Relaxed surfaces of LiPtGa2Mg3Ir (P-3m1)

Miller indices refer to the conventional cell with roughly a = 4.3 Å, c = 16.7 Å. A slab's termination, or an adsorbate's site, needn't be the most stable one. Unless it was free, the lattice is the bulk crystal's, which may come from another functional.

A (0001) slab (4 Ga, 2 Ir, 2 Li, 6 Mg and 2 Pt atoms), relaxed in r2SCAN+rVV10:
16
Lattice="4.3164 0 0 -2.1582 3.7381 0 0 0 29.9223" pbc="T T F"
Li 2.158 1.246 7.143
Ga 0 0 8.378
Pt 0 2.492 8.695
Mg 2.158 1.246 9.95
Mg 0 2.492 11.419
Ga 0 0 12.83
Ir 2.158 1.246 12.818
Mg 0 2.492 14.268
Mg 2.158 1.246 15.654
Ga 0 0 17.093
Ir 0 2.492 17.104
Mg 2.158 1.246 18.503
Mg 0 2.492 19.972
Pt 2.158 1.246 21.227
Ga 0 0 21.545
Li 0 2.492 22.779
